Relaxed surfaces of NiMoO4 (P2/c)

Miller indices refer to the conventional cell with roughly a = 4.6 Å, b = 5.7 Å, c = 4.9 Å, beta = 90.3°. A slab's termination, or an adsorbate's site, needn't be the most stable one. Unless it was free, the lattice is the bulk crystal's, which may come from another functional.

A (010) slab with H2O added as an adsorbate (2 H, 16 Mo, 16 Ni and 65 O atoms), relaxed in r2SCAN+U with the first 32 atoms held:
99
Lattice="-9.7417 0 0 -4.7467 -9.2056 0 0 0 24.5671" pbc="T T F"
O -9.982 -8.027 6.038
O -5.111 -8.027 6.039
O -11.758 -5.778 6.037
O -6.887 -5.779 6.038
O -10.045 -3.424 6.041
O -5.174 -3.424 6.04
O -6.95 -1.175 6.035
O -2.078 -1.176 6.036
Ni -13.275 -9.203 6.457
Ni -8.404 -9.204 6.457
Ni -8.466 -4.601 6.458
Ni -3.595 -4.601 6.458
Mo -10.869 -6.901 7.074
Mo -5.998 -6.901 7.075
Mo -6.061 -2.296 7.074
Mo -1.19 -2.297 7.075
O -12.367 -7.941 7.59
O -7.496 -7.941 7.589
O -9.371 -5.866 7.59
O -4.5 -5.866 7.59
O -7.559 -3.337 7.59
O -2.689 -3.337 7.59
O -9.434 -1.263 7.589
O -4.563 -1.262 7.589
O -9.943 -7.914 8.794
O -5.072 -7.914 8.795
O -11.791 -5.898 8.794
O -6.92 -5.898 8.795
O -10.004 -3.312 8.795
O -5.134 -3.312 8.795
O -6.981 -1.296 8.794
O -2.111 -1.296 8.794
Mo -13.303 -6.908 9.264
Mo -8.43 -6.911 9.265
Mo -8.496 -2.304 9.263
Mo -3.623 -2.309 9.266
Ni -10.829 -9.2 10.099
Ni -10.898 -4.605 10.11
Ni -6.027 -4.611 10.097
Ni -1.223 -0.008 10.112
O -12.526 -8.09 10.351
O -7.655 -8.094 10.355
O -9.205 -5.722 10.35
O -4.33 -5.722 10.355
O -7.725 -3.491 10.351
O -2.846 -3.488 10.359
O -9.274 -1.12 10.351
O -4.391 -1.118 10.353
O -10.07 -8.097 11.712
O -5.221 -8.095 11.715
O -11.631 -5.728 11.726
O -6.762 -5.725 11.728
O -10.185 -3.497 11.736
O -5.276 -3.492 11.664
O -6.83 -1.101 11.686
O -1.982 -1.141 11.74
Ni -8.469 -4.605 11.953
Ni -3.581 -4.607 11.971
Ni -8.525 -0.002 11.954
Ni -3.646 -0.011 11.977
Mo -6.055 -2.305 12.749
Mo -10.827 -6.9 12.806
Mo -5.966 -6.894 12.81
Mo -1.209 -2.312 12.842
O -7.552 -3.315 13.232
O -12.342 -7.942 13.264
O -7.475 -7.936 13.281
O -9.321 -5.903 13.272
O -4.449 -5.924 13.276
O -9.445 -1.298 13.264
O -4.526 -1.349 13.284
O -2.717 -3.373 13.365
O -5.113 -3.407 14.337
O -9.923 -3.394 14.427
O -9.876 -7.952 14.457
O -5.019 -7.996 14.47
O -11.744 -5.922 14.501
O -6.867 -5.896 14.518
O -2.143 -1.389 14.53
O -6.957 -1.305 14.45
Mo -13.248 -6.994 14.982
Mo -8.331 -6.981 14.996
Mo -3.717 -2.412 15.043
Mo -8.466 -2.342 14.973
Ni -6.079 0.001 15.546
Ni -10.687 -4.717 15.577
Ni -1.187 -0.09 15.583
Ni -5.957 -4.56 15.685
O -4.445 -1.066 15.855
O -12.376 -8.109 16.039
O -7.473 -8.111 16.038
O -7.628 -3.461 16.022
O -9.354 -1.221 16.015
O -9.201 -5.875 16.072
O -4.357 -5.889 16.052
O -2.281 -3.365 16.167
O -4.71 -3.388 16.762
H -4.221 -4.171 17.047
H -2.593 -3.453 17.073

A (010) slab with H2O added as an adsorbate (2 H, 16 Mo, 16 Ni and 65 O atoms, net moment 2 μB), relaxed in r2SCAN+U with the first 32 atoms held:
99
Lattice="-9.7417 0 0 -4.7467 -9.2056 0 0 0 24.5671" pbc="T T F"
O -9.982 -8.027 6.038
O -5.111 -8.027 6.039
O -11.758 -5.778 6.037
O -6.887 -5.779 6.038
O -10.045 -3.424 6.041
O -5.174 -3.424 6.04
O -6.95 -1.175 6.035
O -2.078 -1.176 6.036
Ni -13.275 -9.203 6.457
Ni -8.404 -9.204 6.457
Ni -8.466 -4.601 6.458
Ni -3.595 -4.601 6.458
Mo -10.869 -6.901 7.074
Mo -5.998 -6.901 7.075
Mo -6.061 -2.296 7.074
Mo -1.19 -2.297 7.075
O -12.367 -7.941 7.59
O -7.496 -7.941 7.589
O -9.371 -5.866 7.59
O -4.5 -5.866 7.59
O -7.559 -3.337 7.59
O -2.689 -3.337 7.59
O -9.434 -1.263 7.589
O -4.563 -1.262 7.589
O -9.943 -7.914 8.794
O -5.072 -7.914 8.795
O -11.791 -5.898 8.794
O -6.92 -5.898 8.795
O -10.004 -3.312 8.795
O -5.134 -3.312 8.795
O -6.981 -1.296 8.794
O -2.111 -1.296 8.794
Mo -13.302 -6.911 9.264
Mo -8.433 -6.908 9.263
Mo -8.494 -2.305 9.265
Mo -3.624 -2.305 9.264
Ni -10.899 -4.608 10.105
Ni -6.027 -4.607 10.101
Ni -6.088 -0.004 10.113
Ni -1.219 -0.004 10.104
O -7.72 -3.492 10.348
O -2.847 -3.491 10.35
O -4.392 -1.113 10.349
O -12.527 -8.092 10.356
O -7.657 -8.087 10.357
O -9.208 -5.723 10.352
O -4.334 -5.724 10.351
O -9.265 -1.117 10.356
O -10.094 -8.08 11.723
O -5.225 -8.087 11.71
O -11.639 -5.725 11.73
O -6.772 -5.715 11.722
O -10.16 -3.489 11.704
O -5.275 -3.488 11.691
O -6.821 -1.115 11.726
O -1.959 -1.106 11.718
Ni -8.399 -9.193 11.967
Ni -8.47 -4.61 11.956
Ni -3.59 -4.613 11.953
Ni -8.519 -0.012 11.969
Mo -10.863 -6.906 12.823
Mo -5.994 -6.905 12.8
Mo -6.046 -2.324 12.801
Mo -1.197 -2.31 12.798
O -7.576 -3.312 13.239
O -12.382 -7.922 13.286
O -7.511 -7.876 13.296
O -9.358 -5.891 13.295
O -4.484 -5.908 13.27
O -2.703 -3.32 13.25
O -9.41 -1.318 13.282
O -4.545 -1.259 13.257
O -5.067 -7.985 14.444
O -5.095 -3.324 14.407
O -9.931 -7.932 14.493
O -11.841 -5.876 14.497
O -6.927 -5.827 14.538
O -10.019 -3.365 14.453
O -7.001 -1.301 14.496
O -2.135 -1.286 14.471
Mo -3.67 -2.32 14.949
Mo -8.43 -6.89 15.032
Mo -3.596 -6.926 14.979
Mo -8.501 -2.352 14.966
Ni -10.926 -4.603 15.609
Ni -6.115 0 15.595
Ni -1.221 -0.036 15.597
Ni -6.168 -4.781 15.872
O -12.451 -8.037 16.032
O -7.549 -8.043 16.041
O -4.593 -5.86 16.004
O -7.637 -3.555 15.953
O -2.787 -3.461 16.019
O -9.378 -1.24 16.031
O -4.576 -1.229 16.045
O -9.359 -5.795 16.063
H -4.426 -3.991 17.235
H -5.459 -2.849 17.171
O -5.379 -3.806 17.335

A (010) slab with H2O added as an adsorbate (2 H, 16 Mo, 16 Ni and 65 O atoms), relaxed in r2SCAN+U with the first 32 atoms held:
99
Lattice="-9.7417 0 0 -4.7467 -9.2056 0 0 0 24.5671" pbc="T T F"
O -9.982 -8.027 6.038
O -5.111 -8.027 6.039
O -11.758 -5.778 6.037
O -6.887 -5.779 6.038
O -10.045 -3.424 6.041
O -5.174 -3.424 6.04
O -6.95 -1.175 6.035
O -2.078 -1.176 6.036
Ni -13.275 -9.203 6.457
Ni -8.404 -9.204 6.457
Ni -8.466 -4.601 6.458
Ni -3.595 -4.601 6.458
Mo -10.869 -6.901 7.074
Mo -5.998 -6.901 7.075
Mo -6.061 -2.296 7.074
Mo -1.19 -2.297 7.075
O -12.367 -7.941 7.59
O -7.496 -7.941 7.589
O -9.371 -5.866 7.59
O -4.5 -5.866 7.59
O -7.559 -3.337 7.59
O -2.689 -3.337 7.59
O -9.434 -1.263 7.589
O -4.563 -1.262 7.589
O -9.943 -7.914 8.794
O -5.072 -7.914 8.795
O -11.791 -5.898 8.794
O -6.92 -5.898 8.795
O -10.004 -3.312 8.795
O -5.134 -3.312 8.795
O -6.981 -1.296 8.794
O -2.111 -1.296 8.794
Mo -13.302 -6.909 9.264
Mo -8.432 -6.909 9.264
Mo -8.494 -2.306 9.263
Mo -3.623 -2.306 9.265
Ni -10.899 -4.609 10.102
Ni -6.026 -4.607 10.106
Ni -6.086 -0.005 10.108
Ni -1.22 -0.001 10.107
O -12.525 -8.093 10.35
O -9.269 -1.117 10.349
O -7.657 -8.091 10.355
O -9.204 -5.72 10.35
O -4.334 -5.723 10.352
O -7.718 -3.489 10.352
O -2.848 -3.491 10.352
O -4.394 -1.12 10.354
O -10.084 -8.093 11.71
O -5.223 -8.083 11.714
O -11.634 -5.723 11.717
O -6.767 -5.714 11.727
O -10.158 -3.487 11.704
O -5.283 -3.492 11.716
O -6.829 -1.122 11.719
O -1.969 -1.114 11.718
Ni -8.463 -4.606 11.957
Ni -3.589 -4.613 11.96
Ni -8.523 -0.002 11.953
Ni -3.654 -0.001 11.973
Mo -10.855 -6.91 12.804
Mo -5.986 -6.9 12.811
Mo -6.072 -2.321 12.807
Mo -1.193 -2.311 12.795
O -12.365 -7.925 13.26
O -7.5 -7.899 13.284
O -9.345 -5.889 13.271
O -4.471 -5.901 13.278
O -7.585 -3.307 13.269
O -2.708 -3.314 13.268
O -9.431 -1.287 13.259
O -4.554 -1.298 13.284
O -9.918 -7.929 14.469
O -5.06 -7.946 14.472
O -11.798 -5.876 14.473
O -6.921 -5.84 14.517
O -10.027 -3.32 14.464
O -5.135 -3.35 14.476
O -7.007 -1.267 14.484
O -2.156 -1.26 14.477
Mo -13.287 -6.927 14.987
Mo -8.417 -6.872 14.996
Mo -8.529 -2.27 14.989
Mo -3.644 -2.305 14.972
Ni -10.825 -9.198 15.584
Ni -5.996 -9.19 15.603
Ni -10.902 -4.601 15.595
Ni -6.03 -4.573 15.75
O -12.395 -8.054 16.02
O -7.561 -8.021 16.038
O -9.331 -5.766 16.032
O -7.697 -3.404 16.034
O -2.759 -3.441 16.026
O -9.424 -1.153 16.028
O -4.407 -5.833 16.054
O -4.54 -1.212 16.06
H -4.341 -3.934 17.421
H -5.319 -2.752 17.4
O -5.285 -3.718 17.472

A (010) slab with NH3 added as an adsorbate (3 H, 16 Mo, 1 N, 16 Ni and 64 O atoms), relaxed in r2SCAN+U with the first 32 atoms held:
100
Lattice="-9.7417 0 0 -4.7467 -9.2056 0 0 0 24.5671" pbc="T T F"
O -9.982 -8.027 6.038
O -5.111 -8.027 6.039
O -11.758 -5.778 6.037
O -6.887 -5.779 6.038
O -10.045 -3.424 6.041
O -5.174 -3.424 6.04
O -6.95 -1.175 6.035
O -2.078 -1.176 6.036
Ni -13.275 -9.203 6.457
Ni -8.404 -9.204 6.457
Ni -8.466 -4.601 6.458
Ni -3.595 -4.601 6.458
Mo -10.869 -6.901 7.074
Mo -5.998 -6.901 7.075
Mo -6.061 -2.296 7.074
Mo -1.19 -2.297 7.075
O -12.367 -7.941 7.59
O -7.496 -7.941 7.589
O -9.371 -5.866 7.59
O -4.5 -5.866 7.59
O -7.559 -3.337 7.59
O -2.689 -3.337 7.59
O -9.434 -1.263 7.589
O -4.563 -1.262 7.589
O -9.943 -7.914 8.794
O -5.072 -7.914 8.795
O -11.791 -5.898 8.794
O -6.92 -5.898 8.795
O -10.004 -3.312 8.795
O -5.134 -3.312 8.795
O -6.981 -1.296 8.794
O -2.111 -1.296 8.794
Mo -13.302 -6.91 9.263
Mo -8.432 -6.909 9.265
Mo -8.494 -2.306 9.263
Mo -3.623 -2.306 9.265
Ni -10.898 -4.609 10.103
Ni -6.026 -4.607 10.108
Ni -6.085 -0.006 10.108
Ni -1.221 -0.001 10.106
O -12.524 -8.094 10.349
O -9.269 -1.116 10.348
O -7.657 -8.09 10.355
O -9.203 -5.72 10.351
O -4.334 -5.723 10.353
O -7.717 -3.488 10.353
O -2.849 -3.492 10.352
O -4.395 -1.12 10.354
O -10.081 -8.093 11.709
O -5.222 -8.081 11.713
O -11.632 -5.724 11.718
O -6.766 -5.712 11.731
O -10.16 -3.486 11.703
O -5.283 -3.494 11.721
O -6.829 -1.125 11.721
O -1.97 -1.113 11.712
Ni -8.463 -4.604 11.959
Ni -3.589 -4.614 11.96
Ni -8.523 -0.003 11.951
Ni -3.653 -0.001 11.975
Mo -10.852 -6.911 12.804
Mo -5.982 -6.899 12.813
Mo -6.071 -2.322 12.811
Mo -1.198 -2.309 12.792
O -12.359 -7.931 13.258
O -7.496 -7.897 13.286
O -9.342 -5.889 13.273
O -4.467 -5.902 13.282
O -7.586 -3.308 13.274
O -2.712 -3.315 13.265
O -9.433 -1.285 13.256
O -4.557 -1.3 13.285
O -5.056 -7.95 14.468
O -9.913 -7.928 14.467
O -11.795 -5.882 14.473
O -6.915 -5.836 14.526
O -10.032 -3.32 14.455
O -5.136 -3.349 14.49
O -7.006 -1.274 14.492
O -2.155 -1.261 14.466
Mo -13.281 -6.937 14.988
Mo -8.412 -6.867 14.995
Mo -8.539 -2.266 14.985
Mo -3.64 -2.312 14.978
Ni -10.812 -9.203 15.578
Ni -6.003 -9.19 15.591
Ni -10.9 -4.602 15.588
Ni -6.026 -4.568 15.777
O -12.386 -8.065 16.021
O -7.559 -8.018 16.041
O -9.331 -5.768 16.037
O -7.739 -3.41 16.043
O -2.745 -3.439 16.022
O -9.434 -1.149 16.027
O -4.398 -5.855 16.063
O -4.523 -1.204 16.062
H -5.238 -2.735 17.42
N -5.418 -3.729 17.552
H -4.544 -4.157 17.842
H -6.104 -3.829 18.291

A (010) slab with NH3 added as an adsorbate (3 H, 16 Mo, 1 N, 16 Ni and 64 O atoms, net moment 2 μB), relaxed in r2SCAN+U with the first 32 atoms held:
100
Lattice="-9.7417 0 0 -4.7467 -9.2056 0 0 0 24.5671" pbc="T T F"
O -9.982 -8.027 6.038
O -5.111 -8.027 6.039
O -11.758 -5.778 6.037
O -6.887 -5.779 6.038
O -10.045 -3.424 6.041
O -5.174 -3.424 6.04
O -6.95 -1.175 6.035
O -2.078 -1.176 6.036
Ni -13.275 -9.203 6.457
Ni -8.404 -9.204 6.457
Ni -8.466 -4.601 6.458
Ni -3.595 -4.601 6.458
Mo -10.869 -6.901 7.074
Mo -5.998 -6.901 7.075
Mo -6.061 -2.296 7.074
Mo -1.19 -2.297 7.075
O -12.367 -7.941 7.59
O -7.496 -7.941 7.589
O -9.371 -5.866 7.59
O -4.5 -5.866 7.59
O -7.559 -3.337 7.59
O -2.689 -3.337 7.59
O -9.434 -1.263 7.589
O -4.563 -1.262 7.589
O -9.943 -7.914 8.794
O -5.072 -7.914 8.795
O -11.791 -5.898 8.794
O -6.92 -5.898 8.795
O -10.004 -3.312 8.795
O -5.134 -3.312 8.795
O -6.981 -1.296 8.794
O -2.111 -1.296 8.794
Mo -13.301 -6.912 9.264
Mo -8.433 -6.908 9.263
Mo -8.494 -2.305 9.264
Mo -3.624 -2.305 9.264
Ni -10.899 -4.608 10.105
Ni -6.027 -4.606 10.1
Ni -6.088 -0.004 10.113
Ni -1.219 -0.003 10.104
O -7.719 -3.491 10.349
O -2.847 -3.491 10.349
O -4.393 -1.114 10.349
O -12.527 -8.093 10.356
O -7.658 -8.088 10.356
O -9.208 -5.723 10.352
O -4.333 -5.724 10.351
O -9.265 -1.117 10.354
O -10.094 -8.081 11.722
O -5.225 -8.084 11.71
O -11.638 -5.724 11.73
O -6.772 -5.713 11.718
O -10.161 -3.488 11.703
O -5.275 -3.49 11.694
O -6.822 -1.118 11.729
O -1.96 -1.105 11.714
Ni -8.4 -9.194 11.967
Ni -8.47 -4.608 11.956
Ni -3.588 -4.613 11.952
Ni -8.52 -0.01 11.968
Mo -10.864 -6.907 12.822
Mo -5.994 -6.901 12.8
Mo -6.046 -2.327 12.803
Mo -1.199 -2.308 12.796
O -7.577 -3.313 13.244
O -2.706 -3.318 13.248
O -12.378 -7.924 13.287
O -7.51 -7.879 13.292
O -9.356 -5.887 13.292
O -4.482 -5.908 13.272
O -9.41 -1.317 13.281
O -4.548 -1.264 13.259
O -5.064 -7.984 14.442
O -10.022 -3.364 14.446
O -5.096 -3.326 14.415
O -9.926 -7.925 14.489
O -11.842 -5.875 14.495
O -6.922 -5.824 14.528
O -7.003 -1.306 14.506
O -2.134 -1.284 14.462
Mo -8.421 -6.878 15.021
Mo -3.598 -6.921 14.983
Mo -8.506 -2.351 14.965
Mo -3.666 -2.325 14.953
Ni -10.852 -9.204 15.586
Ni -10.926 -4.603 15.599
Ni -1.229 -0.035 15.586
Ni -6.173 -4.773 15.895
O -12.451 -8.035 16.033
O -7.545 -8.033 16.037
O -4.598 -5.865 16.013
O -7.66 -3.563 15.962
O -2.769 -3.454 16.013
O -9.387 -1.242 16.031
O -4.559 -1.213 16.04
O -9.357 -5.791 16.06
H -5.443 -2.822 17.212
N -5.488 -3.822 17.407
H -4.544 -4.15 17.595
H -6.084 -3.979 18.213

A (010) slab with NH3 added as an adsorbate (3 H, 16 Mo, 1 N, 16 Ni and 64 O atoms), relaxed in r2SCAN+U with the first 32 atoms held:
100
Lattice="-9.7417 0 0 -4.7467 -9.2056 0 0 0 24.5671" pbc="T T F"
O -9.982 -8.027 6.038
O -5.111 -8.027 6.039
O -11.758 -5.778 6.037
O -6.887 -5.779 6.038
O -10.045 -3.424 6.041
O -5.174 -3.424 6.04
O -6.95 -1.175 6.035
O -2.078 -1.176 6.036
Ni -13.275 -9.203 6.457
Ni -8.404 -9.204 6.457
Ni -8.466 -4.601 6.458
Ni -3.595 -4.601 6.458
Mo -10.869 -6.901 7.074
Mo -5.998 -6.901 7.075
Mo -6.061 -2.296 7.074
Mo -1.19 -2.297 7.075
O -12.367 -7.941 7.59
O -7.496 -7.941 7.589
O -9.371 -5.866 7.59
O -4.5 -5.866 7.59
O -7.559 -3.337 7.59
O -2.689 -3.337 7.59
O -9.434 -1.263 7.589
O -4.563 -1.262 7.589
O -9.943 -7.914 8.794
O -5.072 -7.914 8.795
O -11.791 -5.898 8.794
O -6.92 -5.898 8.795
O -10.004 -3.312 8.795
O -5.134 -3.312 8.795
O -6.981 -1.296 8.794
O -2.111 -1.296 8.794
Mo -13.302 -6.91 9.263
Mo -8.432 -6.909 9.265
Mo -8.494 -2.306 9.263
Mo -3.624 -2.306 9.265
Ni -10.899 -4.609 10.102
Ni -6.026 -4.607 10.107
Ni -6.085 -0.006 10.108
Ni -1.221 -0.001 10.106
O -12.524 -8.094 10.349
O -9.269 -1.117 10.348
O -7.657 -8.09 10.356
O -9.203 -5.72 10.351
O -4.334 -5.723 10.352
O -7.718 -3.488 10.353
O -2.849 -3.492 10.352
O -4.395 -1.12 10.354
O -10.081 -8.093 11.709
O -5.222 -8.081 11.712
O -11.633 -5.724 11.717
O -6.766 -5.712 11.73
O -10.16 -3.486 11.702
O -5.284 -3.494 11.721
O -6.83 -1.125 11.721
O -1.971 -1.112 11.713
Ni -8.463 -4.603 11.958
Ni -3.589 -4.614 11.96
Ni -8.523 -0.003 11.951
Ni -3.654 -0.001 11.975
Mo -10.852 -6.911 12.803
Mo -5.982 -6.899 12.811
Mo -6.073 -2.321 12.81
Mo -1.198 -2.31 12.791
O -12.36 -7.93 13.258
O -7.496 -7.897 13.286
O -9.343 -5.887 13.271
O -4.467 -5.903 13.281
O -7.587 -3.308 13.274
O -2.712 -3.314 13.264
O -9.433 -1.286 13.255
O -4.559 -1.299 13.286
O -5.057 -7.95 14.468
O -9.912 -7.927 14.466
O -11.795 -5.881 14.473
O -6.916 -5.835 14.524
O -10.033 -3.32 14.456
O -5.134 -3.35 14.49
O -7.006 -1.274 14.493
O -2.156 -1.262 14.467
Mo -13.28 -6.938 14.988
Mo -8.412 -6.867 14.994
Mo -8.54 -2.266 14.986
Mo -3.641 -2.314 14.977
Ni -10.812 -9.203 15.577
Ni -6.003 -9.19 15.591
Ni -10.901 -4.602 15.588
Ni -6.025 -4.568 15.775
O -12.385 -8.065 16.021
O -7.559 -8.016 16.042
O -9.331 -5.767 16.035
O -7.741 -3.411 16.042
O -2.747 -3.44 16.024
O -9.435 -1.149 16.027
O -4.396 -5.855 16.063
O -4.521 -1.203 16.06
H -5.302 -2.723 17.434
N -5.409 -3.729 17.545
H -4.499 -4.108 17.783
H -6.053 -3.896 18.308

A (010) slab (16 Mo, 16 Ni and 64 O atoms), relaxed in r2SCAN+U with the first 32 atoms held:
96
Lattice="-9.7417 0 0 -4.7467 -9.2056 0 0 0 24.5671" pbc="T T F"
O -9.982 -8.027 6.038
O -5.111 -8.027 6.039
O -11.758 -5.778 6.037
O -6.887 -5.779 6.038
O -10.045 -3.424 6.041
O -5.174 -3.424 6.04
O -6.95 -1.175 6.035
O -2.078 -1.176 6.036
Ni -13.275 -9.203 6.457
Ni -8.404 -9.204 6.457
Ni -8.466 -4.601 6.458
Ni -3.595 -4.601 6.458
Mo -10.869 -6.901 7.074
Mo -5.998 -6.901 7.075
Mo -6.061 -2.296 7.074
Mo -1.19 -2.297 7.075
O -12.367 -7.941 7.59
O -7.496 -7.941 7.589
O -9.371 -5.866 7.59
O -4.5 -5.866 7.59
O -7.559 -3.337 7.59
O -2.689 -3.337 7.59
O -9.434 -1.263 7.589
O -4.563 -1.262 7.589
O -9.943 -7.914 8.794
O -5.072 -7.914 8.795
O -11.791 -5.898 8.794
O -6.92 -5.898 8.795
O -10.004 -3.312 8.795
O -5.134 -3.312 8.795
O -6.981 -1.296 8.794
O -2.111 -1.296 8.794
Mo -13.303 -6.909 9.264
Mo -8.432 -6.909 9.264
Mo -8.494 -2.307 9.264
Mo -3.623 -2.307 9.264
Ni -10.897 -4.607 10.106
Ni -6.027 -4.607 10.106
Ni -6.089 -0.003 10.105
Ni -1.218 -0.004 10.105
O -12.528 -8.092 10.353
O -7.657 -8.093 10.352
O -9.205 -5.722 10.352
O -4.334 -5.721 10.352
O -7.718 -3.49 10.353
O -2.848 -3.49 10.353
O -9.267 -1.119 10.351
O -4.396 -1.119 10.351
O -10.092 -8.092 11.714
O -5.221 -8.092 11.714
O -11.641 -5.721 11.715
O -6.77 -5.721 11.716
O -10.154 -3.489 11.714
O -5.283 -3.49 11.714
O -6.831 -1.118 11.716
O -1.961 -1.118 11.715
Ni -8.462 -4.607 11.962
Ni -3.591 -4.607 11.962
Ni -8.524 -0.004 11.962
Ni -3.653 -0.004 11.962
Mo -10.867 -6.909 12.803
Mo -5.997 -6.909 12.803
Mo -10.93 -2.306 12.803
Mo -6.059 -2.307 12.803
O -12.379 -7.913 13.272
O -7.508 -7.913 13.272
O -9.356 -5.898 13.273
O -4.485 -5.898 13.273
O -7.569 -3.311 13.272
O -2.698 -3.311 13.272
O -9.417 -1.296 13.273
O -4.546 -1.296 13.273
O -9.932 -7.941 14.477
O -5.062 -7.941 14.478
O -11.807 -5.865 14.477
O -6.936 -5.865 14.478
O -9.995 -3.337 14.478
O -5.124 -3.337 14.478
O -6.999 -1.261 14.477
O -2.128 -1.261 14.476
Mo -8.435 -6.9 14.993
Mo -3.564 -6.9 14.993
Mo -8.496 -2.296 14.993
Mo -3.625 -2.296 14.993
Ni -10.84 -9.203 15.61
Ni -5.969 -9.203 15.61
Ni -10.902 -4.6 15.609
Ni -6.031 -4.6 15.609
O -12.418 -8.027 16.028
O -7.547 -8.027 16.028
O -9.322 -5.778 16.03
O -4.452 -5.777 16.03
O -7.609 -3.424 16.027
O -2.739 -3.423 16.028
O -9.385 -1.175 16.032
O -4.514 -1.175 16.031
